Relaxed surfaces of Pt3V (Pm-3m)

Miller indices refer to the conventional cell with roughly a = 3.9 Å. A slab's termination, or an adsorbate's site, needn't be the most stable one. Unless it was free, the lattice is the bulk crystal's, which may come from another functional.

A (111) slab with OH added as an adsorbate (1 H, 1 O, 12 Pt and 4 V atoms, net moment 3.2 μB), relaxed in RPBE with the first 8 atoms held:
18
Lattice="5.5762 0 0 2.7881 4.8292 0 0 0 21.3895" pbc="T T F"
Pt 1.424 0.822 6.021
Pt 4.152 0.822 6.021
Pt 2.788 3.185 6.021
V 5.576 3.219 6.15
V 2.788 1.61 8.098
Pt 5.576 1.603 8.321
Pt 4.176 4.028 8.321
Pt 6.976 4.028 8.321
Pt 2.789 0.003 10.545
Pt 1.409 2.41 10.532
Pt 4.186 2.414 10.549
V 5.568 0.006 10.725
Pt 1.347 0.801 12.807
Pt 4.212 0.785 12.814
Pt 2.778 3.267 12.808
V 5.612 3.217 13.183
O 5.505 3.257 14.966
H 4.744 3.732 15.351

A (111) slab (12 Pt and 4 V atoms, net moment 3.8 μB), relaxed in RPBE with the first 8 atoms held:
16
Lattice="5.5762 0 0 2.7881 4.8292 0 0 0 21.3895" pbc="T T F"
Pt 1.424 0.822 6.021
Pt 4.152 0.822 6.021
Pt 2.788 3.185 6.021
V 5.576 3.219 6.15
V 2.788 1.61 8.098
Pt 5.576 1.603 8.321
Pt 4.176 4.028 8.321
Pt 6.976 4.028 8.321
Pt 2.788 0.008 10.565
Pt 1.401 2.411 10.565
Pt 4.175 2.41 10.565
V 5.576 0 10.785
V 5.576 3.219 12.742
Pt 1.364 0.787 12.865
Pt 4.212 0.788 12.865
Pt 2.787 3.254 12.865
